Relaxed structures from a DFT study of interstitial H in amorphous In-Ga-Zn oxide (In:Ga:Zn = 1:1:2)

They can include metastable forms and reference structures, such as a clean host or a free molecule. Learned potentials proposed many of the starting structures, and made any amorphous part.

A periodic cell (Ga18HIn18O90Zn36, charge +1), relaxed in r2SCAN:
163
Lattice="12.7859 0 0 0 12.7859 0 0 0 12.7859" pbc="T T T"
O 12.27 4.592 0.017
O 11.037 7.571 0.034
Ga 12.674 8.439 0.159
In 4.915 10.231 0.191
Zn 11.064 11.465 0.271
O 12.691 10.3 0.38
O 4.864 12.315 0.404
O 2.904 5.573 0.492
In 11.457 2.232 0.565
Zn 8.479 3.148 0.633
O 6.896 9.62 0.689
O 9.675 10.217 0.743
Zn 7.236 7.6 0.775
In 10.461 5.558 0.9
O 6.638 2.584 0.963
O 7.909 12.566 1.047
In 0.979 5.528 1.213
O 1.774 12.724 1.322
O 11.276 0.259 1.386
Ga 1.259 10.905 1.401
Zn 6.251 0.653 1.492
O 0.788 7.642 1.523
O 3.037 10.362 1.484
Ga 8.109 10.816 1.502
O 10.121 3.474 1.612
In 4.5 6.374 1.649
O 8.938 6.976 1.641
Zn 10.048 8.563 1.644
O 0.264 2.562 1.926
Zn 3.742 12.215 2.096
O 11.873 5.634 2.436
O 4.704 4.513 2.567
O 6.283 7.193 2.552
Zn 6.304 3.505 2.834
In 1.314 1.177 3.03
O 5.235 0.151 3.133
Ga 10.873 0.326 3.139
O 1.608 4.654 3.061
Zn 12.456 3.885 3.213
Zn 7.977 6.193 3.165
O 3.229 7.237 3.183
Zn 12.423 7.309 3.173
O 11.114 8.684 3.242
O 0.884 10.394 3.15
O 3.16 2.061 3.309
O 7.952 4.328 3.277
In 3.094 9.264 3.328
O 5.064 9.998 3.301
O 8.025 10.208 3.255
Ga 3.267 3.881 3.444
Zn 9.614 3.45 3.531
O 9.478 1.402 3.634
H 1.688 11.562 3.83
Ga 12.035 10.074 3.95
O 10.707 11.429 3.947
In 6.46 8.615 4.037
O 2.345 12.286 4.048
O 12.345 0.917 4.134
Zn 2.103 6.157 4.329
Ga 4.429 1.231 4.54
Zn 5.762 11.378 4.521
O 5.715 2.593 4.551
O 11.156 3.889 4.609
Ga 9.027 10.819 4.636
O 8.105 7.31 4.815
O 0.344 6.669 4.928
O 3.184 4.675 5.185
Ga 8.909 1.143 5.333
O 2.963 9.636 5.394
Zn 11.585 5.491 5.54
O 6.763 9.964 5.64
O 8.256 12.266 5.56
O 12.568 9.644 5.665
O 5.158 7.43 5.786
Zn 2.95 11.528 5.812
O 4.772 12.469 5.75
Ga 12.176 1.114 5.928
O 3.414 1.776 6.043
O 8.147 2.679 5.959
Zn 9.39 8.08 6.117
Ga 6.37 3.127 6.162
Zn 4.513 5.628 6.233
Zn 7.058 6.514 6.228
O 9.694 10.002 6.166
O 10.408 1.382 6.507
In 0.373 7.913 6.634
Ga 3.807 8.494 6.557
O 6.321 4.873 6.725
O 11.012 7.169 6.67
O 0.583 2.234 6.783
O 12.754 12.434 6.828
In 2.539 3.424 6.876
Zn 9.56 3.417 6.923
O 2.375 7.48 7.133
In 11.624 10.763 7.106
O 10.979 4.543 7.237
Ga 6.575 9.285 7.334
Zn 8.502 11.377 7.33
O 7.757 7.824 7.543
In 4.336 0.676 7.645
O 1.05 4.746 7.615
O 5.772 2.308 7.739
O 2.659 11.934 7.689
O 4.822 9.256 7.903
Zn 1.275 0.681 8
O 3.813 4.903 7.957
In 12.417 3.386 8.275
O 10.237 11.571 8.398
O 0.316 9.928 8.505
O 7.348 10.432 8.537
O 7.951 0.282 8.636
In 10 0.851 8.584
O 2.794 1.988 8.604
In 11.029 6.165 8.576
In 2.167 6.068 8.744
O 0.096 7.167 8.749
O 9.151 2.799 8.806
Zn 5.326 4.835 9.143
Ga 1.741 11.029 9.063
O 11.836 1.554 9.191
In 7.142 2.124 9.272
O 5.133 12.423 9.32
Zn 7.823 7.296 9.401
Zn 4.579 10.404 9.449
Ga 6.945 11.824 9.748
O 9.439 6.186 9.838
Ga 12.564 8.7 9.795
O 1.102 12.566 9.84
O 11.555 4.39 9.936
O 6.205 6.349 9.92
O 10.786 8.999 10.084
O 2.829 10.083 10.14
Zn 10.114 10.821 10.232
Ga 3.1 2.685 10.253
O 3.224 6.752 10.375
O 1.887 4.092 10.451
Ga 12.401 0.489 10.601
O 7.275 3.796 10.553
In 9.539 3.915 10.588
O 4.582 3.759 10.746
O 5.824 10.575 10.968
O 8.399 11.508 10.97
O 6.651 1.1 11.121
Zn 0.171 3.89 11.217
Zn 5.09 7.252 11.2
Zn 2.627 8.473 11.222
O 11.128 12.165 11.234
Zn 4.851 0.187 11.324
Zn 9.9 7.679 11.258
O 7.998 7.992 11.317
O 0.714 8.31 11.306
O 3.317 1.398 11.536
Zn 3.253 5.133 11.517
Zn 7.245 5.558 11.539
Zn 7.586 9.82 11.573
O 0.155 1.789 11.838
Zn 5.993 2.913 11.909
O 9.605 2.102 11.984
Zn 8.448 0.451 12.052
O 8.924 4.904 12.36
O 4.159 8.421 12.408
Zn 1.805 1.038 12.554
O 5.934 6.279 12.774

A periodic cell (Ga18HIn18O90Zn36, charge +1), relaxed in r2SCAN:
163
Lattice="12.7859 0 0 0 12.7859 0 0 0 12.7859" pbc="T T T"
O 12.26 4.571 0.006
O 11.031 7.572 0.022
Ga 12.664 8.454 0.158
In 4.886 10.236 0.222
Zn 11.058 11.464 0.267
O 12.675 10.303 0.419
O 2.896 5.606 0.488
O 4.84 12.32 0.476
In 11.488 2.243 0.572
Zn 8.48 3.13 0.637
O 6.878 9.636 0.704
O 9.654 10.221 0.736
Zn 7.233 7.619 0.775
In 10.446 5.556 0.9
O 6.632 2.59 0.978
O 7.903 12.576 1.043
In 0.963 5.54 1.194
O 1.746 12.715 1.324
O 11.239 0.267 1.365
Ga 1.249 10.918 1.442
Zn 6.246 0.655 1.521
O 0.767 7.641 1.518
O 3.02 10.34 1.492
Ga 8.099 10.83 1.515
O 10.121 3.464 1.608
In 4.47 6.47 1.639
O 8.928 6.978 1.638
Zn 10.039 8.565 1.63
O 0.311 2.527 1.929
Zn 3.75 12.128 2.237
O 11.859 5.621 2.429
O 6.275 7.238 2.548
O 4.737 4.629 2.578
Zn 6.288 3.535 2.854
O 1.602 4.717 3.049
Ga 10.882 0.321 3.124
In 1.387 1.118 3.054
O 5.305 0.148 3.198
O 3.169 2.188 3.182
Zn 12.489 3.864 3.194
Zn 7.954 6.207 3.164
O 3.209 7.305 3.212
Zn 12.4 7.299 3.166
O 11.104 8.689 3.228
O 0.901 10.413 3.192
O 7.957 4.338 3.296
O 7.99 10.242 3.269
Ga 3.279 3.977 3.398
In 2.956 9.332 3.404
O 4.968 9.996 3.364
Zn 9.624 3.459 3.524
O 9.498 1.404 3.645
Ga 12.036 10.078 3.926
O 10.696 11.433 3.958
O 12.369 0.915 4.095
In 6.4 8.617 4.068
O 2.749 12.532 4.097
Zn 2.098 6.194 4.336
Ga 4.285 1.242 4.418
O 5.63 2.618 4.534
Zn 5.649 11.364 4.514
O 11.183 3.869 4.593
Ga 9 10.826 4.651
O 8.083 7.322 4.817
O 0.324 6.667 4.926
O 3.176 4.678 5.185
Ga 8.972 1.141 5.35
Zn 11.581 5.478 5.522
O 2.832 9.718 5.47
O 12.558 9.615 5.645
O 6.758 9.975 5.647
O 8.288 12.279 5.627
Zn 2.123 11.564 5.697
O 5.117 7.49 5.793
Ga 12.225 1.072 5.889
O 3.436 1.666 6.036
O 8.129 2.631 5.993
O 5.447 12.609 6.011
Ga 6.331 3.106 6.136
Zn 9.38 8.073 6.116
Zn 4.497 5.671 6.223
Zn 7.049 6.516 6.229
O 9.695 9.999 6.173
H 6.399 12.731 6.164
O 10.479 1.318 6.515
O 0.19 12.296 6.548
In 0.367 7.896 6.636
Ga 3.759 8.573 6.571
O 6.306 4.869 6.671
O 10.999 7.155 6.67
O 0.609 2.17 6.792
In 2.589 3.388 6.851
Zn 9.505 3.45 6.938
O 2.373 7.471 7.128
In 11.652 10.768 7.072
O 10.966 4.525 7.221
Ga 6.56 9.29 7.337
Zn 8.559 11.324 7.374
O 7.744 7.826 7.546
O 1.07 4.699 7.593
O 2.665 11.919 7.61
In 4.324 0.637 7.673
O 5.744 2.336 7.754
O 3.822 4.891 7.941
O 4.815 9.262 7.926
Zn 1.313 0.69 8.001
In 12.414 3.366 8.244
O 10.31 11.595 8.385
O 0.334 9.909 8.464
O 7.95 0.282 8.635
In 9.987 0.867 8.599
O 2.816 1.996 8.599
In 11.022 6.149 8.572
O 7.344 10.432 8.553
In 2.17 6.041 8.729
O 0.094 7.145 8.749
O 9.14 2.805 8.807
Ga 1.776 11.008 9.012
O 11.86 1.519 9.149
Zn 5.322 4.821 9.14
In 7.122 2.126 9.272
Zn 7.816 7.3 9.406
O 5.121 12.42 9.354
Zn 4.598 10.397 9.481
O 9.437 6.18 9.84
Ga 12.569 8.695 9.776
Ga 6.941 11.835 9.764
O 1.082 12.54 9.757
O 11.552 4.365 9.913
O 6.205 6.335 9.919
O 10.791 9.001 10.057
O 2.829 10.076 10.126
Zn 10.134 10.822 10.228
Ga 3.103 2.683 10.262
O 1.893 4.096 10.446
O 3.22 6.748 10.362
Ga 12.423 0.48 10.59
O 7.272 3.786 10.564
In 9.534 3.913 10.599
O 4.582 3.757 10.759
O 5.824 10.603 11.005
O 8.418 11.514 10.96
O 6.648 1.089 11.125
Zn 0.171 3.885 11.199
Zn 5.088 7.253 11.191
Zn 9.899 7.688 11.246
Zn 2.621 8.466 11.218
O 11.154 12.157 11.225
O 8 8.015 11.303
O 0.706 8.336 11.301
Zn 4.85 0.177 11.382
O 3.299 1.383 11.531
Zn 3.255 5.138 11.521
Zn 7.229 5.549 11.551
Zn 7.589 9.84 11.598
O 0.168 1.788 11.816
Zn 5.994 2.908 11.924
O 9.611 2.102 11.973
Zn 8.454 0.454 12.057
O 8.912 4.901 12.366
O 4.154 8.421 12.405
Zn 1.812 1.069 12.608
O 5.932 6.306 12.773

A periodic cell (Ga18HIn18O90Zn36, charge +1), relaxed in HSE06:
163
Lattice="12.7859 0 0 0 12.7859 0 0 0 12.7859" pbc="T T T"
O 12.3 4.638 0.011
O 5.935 6.317 0.001
O 11.034 7.582 0.013
Ga 12.67 8.451 0.14
In 4.887 10.24 0.223
Zn 11.079 11.441 0.275
O 12.699 10.292 0.432
O 2.916 5.626 0.499
O 4.836 12.304 0.487
In 11.469 2.19 0.585
Zn 8.489 3.152 0.644
O 6.875 9.644 0.699
Zn 7.233 7.628 0.789
O 9.658 10.218 0.75
In 10.472 5.561 0.884
O 6.64 2.577 0.977
O 7.897 12.564 1.041
In 0.984 5.568 1.197
O 1.742 12.7 1.34
O 11.232 0.241 1.387
Zn 6.246 0.642 1.527
O 0.762 7.644 1.505
O 3.03 10.331 1.517
Ga 8.105 10.826 1.514
Ga 1.26 10.898 1.47
O 10.155 3.464 1.589
O 8.936 6.976 1.627
Zn 10.05 8.559 1.634
In 4.487 6.439 1.667
O 0.285 2.499 1.934
Zn 3.744 12.131 2.242
O 11.852 5.635 2.426
O 4.726 4.613 2.602
O 6.272 7.242 2.559
Zn 6.285 3.522 2.857
O 1.595 4.714 3.033
Ga 10.901 0.312 3.146
In 1.381 1.114 3.052
O 5.295 0.146 3.205
O 3.151 2.186 3.191
Zn 12.464 3.873 3.16
O 7.966 4.335 3.221
Zn 7.965 6.21 3.159
O 3.201 7.296 3.203
Zn 12.399 7.304 3.157
O 11.115 8.698 3.233
O 0.909 10.393 3.211
O 8.001 10.255 3.272
Ga 3.259 3.97 3.405
In 2.987 9.315 3.41
O 4.983 9.982 3.377
Zn 9.621 3.449 3.502
O 9.516 1.393 3.648
Ga 12.044 10.074 3.944
O 10.712 11.43 3.977
O 12.384 0.912 4.113
In 6.422 8.627 4.064
O 2.743 12.55 4.105
Zn 2.084 6.184 4.329
Ga 4.275 1.244 4.418
O 5.638 2.597 4.531
Zn 5.658 11.367 4.513
O 11.167 3.878 4.578
Ga 9.012 10.833 4.654
O 8.081 7.328 4.811
O 0.317 6.666 4.928
O 3.148 4.667 5.188
Ga 8.98 1.146 5.347
Zn 11.562 5.475 5.514
O 2.853 9.718 5.459
O 6.761 9.972 5.645
O 8.3 12.287 5.625
O 12.543 9.607 5.668
Zn 2.141 11.558 5.695
O 5.1 7.486 5.789
Ga 12.233 1.076 5.904
O 3.447 1.687 6.045
O 8.148 2.645 5.97
O 5.447 12.612 6.013
Ga 6.348 3.099 6.122
Zn 9.371 8.08 6.122
Zn 4.506 5.648 6.188
Zn 7.022 6.548 6.226
O 9.698 10.005 6.175
H 6.395 12.74 6.162
O 10.483 1.327 6.514
O 6.307 4.869 6.583
In 0.338 7.882 6.628
Ga 3.758 8.571 6.57
O 0.179 12.298 6.556
O 10.979 7.133 6.668
O 0.606 2.173 6.818
In 2.6 3.392 6.873
Zn 9.519 3.444 6.946
O 2.348 7.498 7.127
In 11.655 10.778 7.08
O 10.99 4.515 7.232
Ga 6.557 9.305 7.336
Zn 8.565 11.328 7.372
O 7.727 7.836 7.548
O 1.095 4.676 7.65
O 2.663 11.934 7.606
In 4.338 0.655 7.665
O 5.776 2.339 7.746
O 3.828 4.91 7.93
O 4.816 9.258 7.92
Zn 1.34 0.7 7.997
In 12.419 3.366 8.267
O 10.312 11.615 8.374
O 0.314 9.932 8.479
O 7.33 10.457 8.541
O 7.964 0.304 8.643
In 9.983 0.881 8.583
O 2.846 2.001 8.604
In 11.02 6.137 8.569
In 2.184 6.07 8.699
O 0.072 7.155 8.729
O 9.133 2.814 8.81
Ga 1.758 11.027 9.002
O 11.83 1.536 9.172
Zn 5.265 4.832 9.193
In 7.125 2.135 9.275
O 5.13 12.431 9.319
Zn 7.812 7.284 9.401
Zn 4.595 10.427 9.458
O 1.069 12.559 9.745
O 9.443 6.182 9.826
Ga 12.555 8.7 9.766
Ga 6.945 11.86 9.754
O 11.542 4.355 9.924
O 6.205 6.319 9.935
O 10.786 9.009 10.054
O 2.826 10.091 10.088
Zn 10.135 10.836 10.217
Ga 3.103 2.653 10.284
O 3.203 6.726 10.354
O 1.886 4.035 10.5
Ga 12.409 0.48 10.587
O 7.284 3.765 10.595
In 9.535 3.9 10.606
O 4.573 3.736 10.774
O 8.414 11.514 10.948
O 5.808 10.659 11.004
O 6.64 1.074 11.104
Zn 0.149 3.87 11.224
Zn 5.088 7.246 11.206
Zn 9.889 7.702 11.239
Zn 2.62 8.48 11.171
O 11.174 12.135 11.234
O 7.992 8.032 11.282
O 0.702 8.349 11.282
Zn 4.854 0.139 11.378
O 3.296 1.342 11.534
Zn 3.21 5.124 11.528
Zn 7.236 5.548 11.563
Zn 7.558 9.851 11.581
O 0.146 1.764 11.839
Zn 5.995 2.881 11.927
O 9.611 2.095 11.98
Zn 8.438 0.448 12.057
O 4.155 8.468 12.346
O 8.938 4.907 12.358
Zn 1.802 1.049 12.612

A periodic cell (Ga18HIn18O90Zn36, charge +1), relaxed in r2SCAN:
163
Lattice="12.7859 0 0 0 12.7859 0 0 0 12.7859" pbc="T T T"
O 12.256 4.571 0.01
O 5.931 6.327 0.001
O 11.027 7.58 0.03
Ga 12.667 8.452 0.163
In 4.882 10.24 0.225
Zn 11.051 11.473 0.27
O 12.663 10.302 0.414
O 4.815 12.321 0.432
O 2.884 5.602 0.498
In 11.494 2.25 0.572
Zn 8.476 3.132 0.623
O 6.885 9.664 0.72
Zn 7.217 7.646 0.809
O 9.648 10.258 0.815
In 10.438 5.555 0.902
O 6.621 2.621 0.95
O 7.887 12.636 0.963
In 0.956 5.529 1.212
O 1.733 12.722 1.323
O 11.24 0.277 1.365
Zn 6.222 0.688 1.447
Ga 1.232 10.926 1.44
O 0.761 7.638 1.528
O 3.001 10.346 1.488
Ga 8.077 10.914 1.509
O 10.114 3.462 1.598
In 4.46 6.458 1.647
O 8.921 6.984 1.641
Zn 10.036 8.565 1.618
O 0.31 2.533 1.939
Zn 3.733 12.134 2.214
O 11.853 5.619 2.434
O 4.728 4.622 2.591
O 6.264 7.22 2.567
Zn 6.281 3.526 2.843
O 5.314 0.143 3.114
Ga 10.886 0.321 3.125
In 1.395 1.122 3.063
O 1.605 4.705 3.067
O 3.188 2.164 3.195
Zn 12.484 3.86 3.209
Zn 7.952 6.207 3.168
O 3.222 7.309 3.232
Zn 12.389 7.301 3.173
O 11.077 8.68 3.238
O 0.875 10.411 3.185
O 7.95 4.336 3.274
O 7.809 10.619 3.309
Ga 3.282 3.951 3.42
In 2.928 9.343 3.403
O 4.947 9.944 3.364
Zn 9.613 3.456 3.517
O 9.502 1.4 3.647
Ga 12.011 10.075 3.926
O 10.681 11.434 3.959
O 12.373 0.912 4.099
O 2.752 12.512 4.081
In 6.213 8.486 4.18
Zn 2.107 6.186 4.343
Zn 5.923 11.358 4.277
Ga 4.314 1.172 4.424
O 5.647 2.579 4.514
O 11.165 3.879 4.593
Ga 8.973 10.875 4.67
O 8.062 7.298 4.83
O 0.33 6.669 4.927
O 3.187 4.669 5.2
Ga 8.988 1.158 5.357
Zn 11.577 5.49 5.515
O 2.767 9.679 5.478
O 12.534 9.607 5.641
O 6.8 9.915 5.624
Zn 2.139 11.553 5.685
O 8.275 12.318 5.678
O 5.08 7.474 5.82
Ga 12.237 1.068 5.895
O 5.403 12.58 5.857
O 3.429 1.647 6.023
O 8.156 2.668 5.961
H 6.343 12.766 6.026
Ga 6.347 3.087 6.108
Zn 9.376 8.094 6.088
O 9.687 10.018 6.163
Zn 4.508 5.648 6.251
Zn 7.121 6.457 6.276
O 10.492 1.327 6.522
In 0.372 7.902 6.636
Ga 3.729 8.581 6.593
O 0.199 12.292 6.55
O 6.311 4.844 6.669
O 10.989 7.165 6.66
O 0.617 2.167 6.798
In 2.609 3.37 6.858
Zn 9.527 3.463 6.928
In 11.653 10.772 7.069
O 10.987 4.535 7.218
O 2.367 7.463 7.156
Ga 6.571 9.287 7.327
Zn 8.565 11.342 7.394
In 4.345 0.594 7.621
O 1.092 4.688 7.59
O 7.747 7.814 7.555
O 2.674 11.902 7.6
O 5.772 2.267 7.696
O 4.821 9.272 7.912
Zn 1.335 0.687 7.994
O 3.843 4.878 7.969
In 12.427 3.373 8.247
O 10.322 11.603 8.387
O 0.335 9.901 8.458
O 7.353 10.421 8.548
In 9.995 0.879 8.606
O 2.844 1.978 8.591
In 11.015 6.16 8.562
O 7.967 0.28 8.662
In 2.172 6.026 8.74
O 0.088 7.142 8.747
O 9.135 2.816 8.79
Ga 1.775 11.003 9.004
O 11.862 1.532 9.16
In 7.116 2.131 9.249
Zn 5.332 4.84 9.19
O 5.13 12.402 9.325
Zn 7.818 7.326 9.421
Zn 4.598 10.385 9.48
O 1.079 12.535 9.746
O 9.435 6.189 9.837
Ga 12.571 8.691 9.773
Ga 6.943 11.819 9.759
O 11.548 4.375 9.908
O 6.201 6.374 9.935
O 10.794 9.003 10.059
O 2.827 10.068 10.116
Ga 3.099 2.684 10.249
Zn 10.14 10.825 10.224
O 1.881 4.093 10.436
O 3.213 6.746 10.374
O 7.243 3.825 10.514
Ga 12.428 0.482 10.589
In 9.522 3.931 10.578
O 4.562 3.768 10.771
O 5.829 10.591 10.997
O 8.422 11.507 10.957
O 6.63 1.116 11.101
Zn 0.159 3.889 11.197
Zn 5.077 7.269 11.207
Zn 9.907 7.687 11.244
Zn 2.614 8.469 11.22
O 11.153 12.163 11.227
Zn 4.841 0.183 11.346
O 8.013 8.024 11.318
O 0.701 8.331 11.303
O 3.291 1.383 11.516
Zn 3.234 5.136 11.53
Zn 7.233 5.58 11.562
Zn 7.589 9.845 11.612
O 0.17 1.788 11.819
O 9.61 2.126 11.942
Zn 5.99 2.93 11.901
Zn 8.462 0.483 11.999
O 8.905 4.907 12.356
O 4.14 8.431 12.414
Zn 1.816 1.069 12.605

A periodic cell (Ga18HIn18O90Zn36, charge +1), relaxed in HSE06:
163
Lattice="12.7859 0 0 0 12.7859 0 0 0 12.7859" pbc="T T T"
O 12.287 4.62 0.016
O 5.933 6.34 0.017
O 11.029 7.586 0.022
Ga 12.672 8.448 0.145
In 4.885 10.245 0.223
Zn 11.072 11.455 0.281
O 12.685 10.29 0.429
O 4.812 12.307 0.443
O 2.899 5.617 0.507
In 11.481 2.211 0.583
Zn 8.484 3.149 0.627
O 6.882 9.672 0.715
Zn 7.211 7.657 0.833
O 9.651 10.257 0.826
O 6.628 2.609 0.949
In 10.457 5.559 0.891
O 7.881 12.625 0.959
In 0.971 5.549 1.212
O 1.73 12.707 1.336
O 11.235 0.26 1.382
Zn 6.224 0.675 1.455
O 0.756 7.634 1.512
O 3.014 10.338 1.51
Ga 1.244 10.907 1.464
Ga 8.084 10.912 1.51
O 10.142 3.462 1.582
O 8.926 6.985 1.634
Zn 10.048 8.561 1.621
In 4.472 6.426 1.672
O 0.289 2.508 1.943
Zn 3.728 12.137 2.218
O 11.846 5.63 2.429
O 4.717 4.605 2.612
O 6.254 7.216 2.583
Zn 6.279 3.516 2.846
O 5.306 0.139 3.122
Ga 10.91 0.319 3.142
In 1.392 1.119 3.058
O 1.598 4.702 3.05
O 3.173 2.161 3.204
Zn 12.461 3.867 3.181
O 7.957 4.335 3.211
Zn 7.961 6.211 3.168
O 3.213 7.302 3.222
Zn 12.387 7.304 3.161
O 11.088 8.69 3.241
O 0.886 10.389 3.202
O 7.83 10.642 3.312
Ga 3.262 3.943 3.424
In 2.953 9.329 3.407
O 4.96 9.925 3.379
Zn 9.608 3.447 3.499
O 9.521 1.391 3.651
Ga 12.023 10.07 3.944
O 10.706 11.437 3.974
O 12.39 0.916 4.114
O 2.747 12.529 4.087
In 6.207 8.473 4.195
Zn 2.091 6.178 4.332
Zn 5.93 11.352 4.276
Ga 4.308 1.173 4.425
O 5.656 2.559 4.513
O 11.149 3.887 4.58
Ga 8.993 10.893 4.667
O 8.055 7.296 4.832
O 0.32 6.668 4.926
O 3.157 4.659 5.2
Ga 8.997 1.163 5.355
Zn 11.555 5.487 5.508
O 2.79 9.682 5.467
O 6.79 9.906 5.622
O 12.521 9.599 5.665
Zn 2.163 11.55 5.685
O 8.289 12.326 5.677
O 5.061 7.47 5.814
Ga 12.246 1.072 5.907
O 8.174 2.68 5.941
O 5.408 12.586 5.862
O 3.442 1.666 6.033
H 6.346 12.768 6.022
Ga 6.363 3.076 6.096
Zn 9.366 8.103 6.087
Zn 4.514 5.625 6.213
O 9.689 10.024 6.157
Zn 7.102 6.477 6.289
O 10.498 1.336 6.521
O 6.306 4.841 6.59
In 0.34 7.885 6.627
Ga 3.723 8.579 6.593
O 0.19 12.295 6.555
O 10.966 7.144 6.658
O 0.614 2.17 6.823
In 2.615 3.374 6.876
Zn 9.542 3.453 6.937
In 11.66 10.783 7.077
O 11.007 4.526 7.229
O 2.339 7.489 7.153
Ga 6.563 9.301 7.327
Zn 8.572 11.342 7.388
In 4.361 0.612 7.613
O 1.112 4.666 7.645
O 7.728 7.825 7.561
O 2.673 11.918 7.599
O 5.803 2.272 7.694
O 4.818 9.263 7.91
Zn 1.363 0.698 7.991
O 3.845 4.897 7.953
In 12.428 3.371 8.267
O 10.325 11.619 8.375
O 0.318 9.926 8.475
O 7.336 10.448 8.533
In 9.992 0.889 8.588
O 2.873 1.987 8.594
In 11.013 6.148 8.56
O 7.981 0.301 8.668
In 2.185 6.052 8.712
O 0.066 7.153 8.727
O 9.13 2.824 8.793
Ga 1.758 11.023 8.997
O 11.832 1.548 9.181
Zn 5.273 4.854 9.231
In 7.123 2.14 9.253
O 5.137 12.413 9.292
Zn 7.814 7.311 9.42
Zn 4.597 10.416 9.457
O 1.067 12.556 9.736
O 9.441 6.188 9.825
Ga 12.558 8.697 9.764
Ga 6.947 11.846 9.75
O 11.539 4.366 9.917
O 6.202 6.352 9.952
O 10.791 9.011 10.059
O 2.825 10.087 10.084
Zn 10.144 10.839 10.214
Ga 3.098 2.66 10.268
O 3.199 6.726 10.363
O 1.876 4.042 10.483
Ga 12.414 0.484 10.587
O 7.261 3.796 10.553
In 9.525 3.918 10.588
O 4.556 3.75 10.781
O 8.421 11.509 10.941
O 5.816 10.648 10.994
O 6.623 1.097 11.078
Zn 0.14 3.877 11.217
Zn 5.081 7.261 11.222
Zn 9.898 7.7 11.238
Zn 2.615 8.483 11.172
O 11.173 12.142 11.237
Zn 4.842 0.149 11.343
O 8.005 8.043 11.292
O 0.699 8.342 11.285
O 3.288 1.349 11.517
Zn 3.194 5.125 11.534
Zn 7.238 5.576 11.575
Zn 7.564 9.858 11.598
O 0.15 1.769 11.838
O 9.612 2.12 11.946
Zn 5.991 2.903 11.903
Zn 8.449 0.477 11.998
O 8.93 4.915 12.35
O 4.142 8.477 12.356
Zn 1.807 1.053 12.608
